Relaxed structures: I41/amd Mo2N(001) on F-43m CdSe(100)

2 cells of Mo2N(001) on 2 of CdSe(100), with [1-10] along [001]; the film is strained by +1.6% and +1.6% in the plane and +0.0% along its normal. The learned potential PET-MAD placed the film on the substrate, for up to three pairs of terminations. DFT then relaxed up to 6 Å on each side of the interface, with the rest of the substrate held and the rest of the film rigid, and the same atoms of each slab alone.

The interface (16 Cd, 24 Mo, 12 N and 16 Se atoms), relaxed in r2SCAN+rVV10:
68
Lattice="4.3211 4.3211 0 -4.3211 4.3211 0 0 0 50.4" pbc="T T F"
Se 2.143 4.314 7.273
Cd 2.163 5.965 9.147
Cd 2.156 2.676 9.157
Se -0.008 2.163 10.61
Se -0.001 6.483 10.603
Cd -4.298 4.322 12.15
Cd -0.021 4.327 12.153
Se -2.16 4.321 13.671
Se 2.16 4.321 13.671
Cd -2.161 2.161 15.199
Cd 2.161 2.161 15.199
Se 0 2.161 16.727
Se 0 6.482 16.727
Cd 0 0 18.255
Cd 0 4.321 18.255
Se -2.16 4.321 19.782
Se 2.16 4.321 19.782
Cd -2.161 2.161 21.31
Cd 2.161 2.161 21.31
Se 0 2.161 22.838
Se 0 6.482 22.838
Cd 0 0 24.366
Cd 0 4.321 24.366
Se -2.16 4.321 25.893
Se 2.16 4.321 25.893
Cd -2.151 2.195 27.419
Cd -2.15 6.444 27.415
Se 0.013 2.17 28.954
Se 0.007 6.481 28.955
Cd 3.717 4.338 30.445
Cd 0.624 4.337 30.467
Se -2.161 4.22 31.457
N 0.001 2.053 33.034
N -0.011 6.381 33.027
Mo -2.178 2.185 33.165
Mo -2.168 6.228 33.179
Mo 0.051 8.539 33.248
Mo -0.082 4.212 33.252
Mo 2.155 4.21 34.9
Mo -2.182 4.211 34.973
Mo -0.014 2.053 35.097
Mo -0.013 6.385 35.092
N -2.176 6.398 35.195
N 2.145 6.358 35.187
N -2.177 4.217 37.031
Mo 0.007 4.22 37.038
N 2.143 4.217 36.998
Mo -0.042 8.538 37.041
Mo -2.189 6.382 37.263
Mo 2.131 6.368 37.261
Mo -0.01 2.05 38.903
Mo -0.009 6.371 38.903
Mo -2.227 4.207 39.081
N -0.092 4.21 39.133
Mo 2.094 4.207 39.081
N -0.092 8.531 39.133
N -0.088 2.066 40.963
N -0.088 6.387 40.963
Mo -2.217 6.407 41.069
Mo 2.104 6.407 41.069
Mo -0.028 4.208 41.22
Mo -0.028 8.529 41.22
Mo 0.007 1.972 42.94
Mo -2.251 4.237 42.88
Mo 2.07 4.237 42.88
Mo 0.007 6.293 42.94
N -2.165 6.422 43.208
N 2.156 6.422 43.208

The strained slab of I41/amd Mo2N(001) alone (24 Mo and 12 N atoms), relaxed in r2SCAN+rVV10:
36
Lattice="4.3211 4.3211 0 -4.3211 4.3211 0 0 0 24" pbc="T T F"
N -0.153 1.941 6.853
N -0.153 6.263 6.854
Mo -2.315 6.262 7.118
Mo 2.007 6.262 7.118
Mo -0.159 4.103 7.227
Mo -0.16 8.424 7.229
Mo -2.309 4.103 8.816
Mo 2.008 4.103 8.816
Mo -0.171 1.94 8.996
Mo -0.171 6.258 8.997
N -2.333 6.262 9.113
N 1.989 6.262 9.113
N -2.333 4.104 10.921
N 1.989 4.104 10.921
Mo -0.167 4.104 10.964
Mo -0.166 8.423 10.965
Mo -2.345 6.268 11.191
Mo 1.975 6.268 11.191
Mo -0.17 1.942 12.816
Mo -0.17 6.263 12.816
Mo -2.387 4.099 12.994
N -0.252 4.102 13.046
Mo 1.934 4.099 12.994
N 4.069 4.102 13.046
N -0.249 1.958 14.876
N -0.249 6.279 14.876
Mo 1.944 1.978 14.982
Mo 1.944 6.299 14.982
Mo -0.188 4.1 15.133
Mo -0.188 8.421 15.133
Mo -2.411 4.129 16.793
Mo 1.91 4.129 16.793
Mo -0.153 1.863 16.853
Mo -0.153 6.184 16.853
N -2.325 6.314 17.122
N 1.996 6.314 17.122

The interface (16 Cd, 24 Mo, 12 N and 16 Se atoms), relaxed in r2SCAN+rVV10:
68
Lattice="4.3211 4.3211 0 -4.3211 4.3211 0 0 0 48" pbc="T T F"
Cd 4.313 4.314 6.973
Se -1.885 4.318 7.091
Se 1.869 4.32 7.091
Cd 2.156 2.158 8.647
Cd 2.156 6.48 8.651
Se -0.004 2.148 10.198
Se -0.006 6.495 10.198
Cd 0 0 11.715
Cd 0 4.321 11.715
Se -2.16 4.321 13.243
Se 2.16 4.321 13.243
Cd -2.161 2.161 14.77
Cd 2.161 2.161 14.77
Se 0 2.161 16.298
Se 0 6.482 16.298
Cd 0 0 17.826
Cd 0 4.321 17.826
Se -2.16 4.321 19.354
Se 2.16 4.321 19.354
Cd -2.161 2.161 20.881
Cd 2.161 2.161 20.881
Se 0 2.161 22.409
Se 0 6.482 22.409
Cd 0 0 23.937
Cd 0 4.321 23.937
Se -2.143 4.32 25.461
Se 2.143 4.32 25.461
Cd -2.159 2.16 27.001
Cd 2.155 2.16 27.001
Se -0.001 1.695 28.462
Se -0.002 6.92 28.456
Cd -0.005 4.311 29.135
N -2.164 2.165 30.905
N 2.159 2.165 30.904
Mo -0.002 2.142 31.109
Mo -2.2 4.328 31.071
Mo 2.193 4.328 31.071
Mo -0.002 6.487 31.108
Mo -0.003 4.323 32.765
Mo 4.317 4.32 32.794
Mo -2.162 6.469 32.982
Mo 2.157 6.47 32.982
N -2.158 4.299 33.07
N 2.155 4.299 33.07
Mo 0 2.15 34.908
N 0 4.307 34.86
Mo 0.001 6.468 34.903
N 0 8.627 34.881
Mo -2.15 4.306 35.136
Mo 2.152 4.308 35.135
Mo -2.163 2.166 36.764
Mo 2.158 2.166 36.764
Mo -0.007 4.269 36.942
Mo -0.006 8.59 36.942
N -0.003 2.083 36.994
N -0.003 6.404 36.994
N -2.147 6.408 38.824
N 2.174 6.408 38.824
Mo -2.127 4.279 38.931
Mo 2.194 4.279 38.931
Mo -0.005 2.147 39.081
Mo -0.005 6.468 39.081
Mo 0.023 4.245 40.741
Mo 0.023 8.566 40.741
Mo 2.079 2.182 40.801
Mo 2.079 6.503 40.801
N -2.112 4.331 41.07
N 2.208 4.331 41.07
